Relaxed structures from a DFT study of F on O's site in amorphous InGaZnO4 of low density (5.53 g/cm³)

They can include metastable forms and reference structures, such as a clean host or a free molecule. Learned potentials proposed many of the starting structures, and made any amorphous part.

A periodic cell (24 Ga, 24 In, 96 O and 24 Zn atoms), relaxed in r2SCAN:
168
Lattice="13.1285 0 0 0 13.1285 0 0 0 13.1285" pbc="T T T"
Ga 11.474 0.301 0.144
Zn 6.12 3.538 0.058
O 7.72 0.111 0.186
O 2.965 2.438 0.159
O 1.266 7.599 0.196
Zn 1.429 0.736 0.339
Zn 13.114 10.745 0.29
In 5.624 9.944 0.535
O 11.141 11.541 0.468
Ga 6.001 0.407 0.678
O 0.396 4.021 0.693
O 6.047 7.985 0.746
In 10.007 6.49 0.762
Zn 9.788 10.023 0.781
O 2.708 5.417 0.929
O 5.108 11.941 0.911
O 3.528 9.677 0.998
O 5.742 5.171 1.079
O 10.714 8.449 1.05
O 12.854 0.95 1.193
Zn 9.307 2.879 1.249
O 7.903 10.547 1.159
O 10.596 4.459 1.309
Zn 0.491 6.001 1.275
Ga 2.07 8.642 1.444
In 3.102 11.653 1.427
Zn 3.911 2.001 1.848
O 0.571 9.793 1.945
O 2.658 0.467 2.011
Zn 12.985 2.575 2.017
Ga 4.148 5.151 2.063
O 5.717 1.255 2.301
Zn 12.128 8.541 2.26
O 8.718 6.505 2.355
In 6.666 6.952 2.457
O 12.941 6.844 2.822
O 3.863 3.563 2.954
O 9.583 2.623 3.101
O 4.656 6.504 3.216
O 2.397 8.239 3.205
In 7.707 10.776 3.225
Zn 10.841 4.13 3.384
O 12.706 3.55 3.52
O 7.131 8.822 3.494
O 2.808 11.352 3.748
O 5.793 11.591 3.704
Zn 1.457 9.905 3.828
Ga 5.944 0.334 3.87
Zn 2.509 0.219 3.953
O 11.046 8.187 4.133
In 9.322 6.897 4.294
Ga 3.651 7.568 4.317
O 7.686 0.375 4.431
Ga 8.816 1.87 4.537
O 7.182 6.354 4.5
O 9.291 10.984 4.501
Ga 12.709 7.367 4.565
O 1.813 1.796 4.661
Ga 4.389 10.816 4.682
O 4.437 0.902 4.832
O 10.405 5.239 4.902
Ga 0.584 3.124 4.983
In 3.623 3.056 4.967
O 4.636 9.013 4.982
O 0.466 8.917 5.059
Ga 6.979 4.796 5.339
Zn 10.267 9.539 5.317
O 7.865 3.143 5.49
O 1.961 4.286 5.455
In 6.711 8.571 5.51
O 9.959 1.006 5.723
O 5.234 4.356 5.677
Zn 9.007 12.444 5.701
O 13.03 6.23 5.969
O 3.109 6.853 5.971
O 8.795 8.168 5.957
O 12.482 3.177 6.327
O 4.433 11.634 6.298
Ga 1.642 5.778 6.421
O 7.034 10.461 6.583
Ga 4.245 0.411 6.685
In 11.393 4.985 6.76
Zn 0.298 9.585 6.802
O 11.399 9.89 6.825
In 11.5 1.506 7.008
O 7.689 5.181 7.036
O 12.651 12.827 6.992
O 4.035 2.438 7.063
Ga 8.264 3.44 7.36
Ga 5.261 3.772 7.435
O 6.272 7.71 7.376
O 1.689 10.721 7.405
O 2.612 0.385 7.521
O 10.037 3.368 7.654
In 4.381 7.022 7.691
Ga 5.747 11.378 7.661
O 9.326 11.938 7.677
O 10.552 6.702 7.825
In 8.324 7.002 7.776
Zn 11.328 11.667 7.784
Ga 1.18 12.437 7.764
O 5.653 0.126 7.882
Ga 8.345 10.328 7.898
O 6.705 2.931 8.191
O 1.582 5.708 8.282
Zn 2.79 2.055 8.546
O 4.569 5.103 8.487
In 11.171 8.662 8.544
O 0.172 8.607 8.585
O 3.055 8.118 8.782
O 9.013 8.862 8.774
Zn 2.928 10.095 8.796
O 11.94 4.79 8.935
O 1.056 2.51 8.984
O 11.389 1.211 9.062
Ga 1.416 7.373 9.11
O 4.767 10.611 9.061
O 7.222 11.042 9.181
Zn 5.956 1.538 9.293
O 11.594 10.627 9.435
Zn 8.399 12.663 9.367
O 0.92 12.435 9.614
In 10.731 3.043 9.734
Ga 10.661 5.97 9.677
O 8.741 6.118 9.692
In 0.7 4.361 9.791
Zn 6.011 9.492 10.036
Zn 0.351 10.228 10.01
O 4.208 2.449 10.086
In 0.045 1.117 10.298
O 8.732 2.734 10.253
O 6.953 0.392 10.444
In 4.279 4.618 10.491
O 11.042 7.611 10.526
Zn 5.494 12.093 10.498
O 2.167 10.353 10.591
O 6.731 7.942 10.72
O 0.789 6.843 10.773
In 8.799 8.017 10.956
O 12.536 3.063 11.091
O 9.36 12.557 11.079
In 8.282 4.601 11.25
O 10.409 4.728 11.154
Ga 2.165 12.128 11.157
O 3.928 12.812 11.242
O 2.246 4.485 11.273
In 11.019 11.196 11.337
O 6.173 4.662 11.439
O 4.141 6.528 11.382
O 1.811 0.956 11.553
Ga 3.708 1.506 11.686
O 6.145 10.63 11.742
O 12.232 12.925 11.672
In 8.506 1.388 11.832
Ga 12.572 7.715 11.84
O 12.609 9.592 11.864
O 9.35 9.857 11.87
Zn 2.424 6.741 12.052
In 6.035 6.665 12.289
In 7.973 11.449 12.256
O 8.428 6.484 12.453
O 5.354 1.766 12.715
In 11.716 4.101 12.692
O 10.336 1.728 13.049
O 8.023 3.21 12.982
O 12.019 6.311 12.951
Ga 2.083 3.989 13.057
O 1.6 11.837 13.051
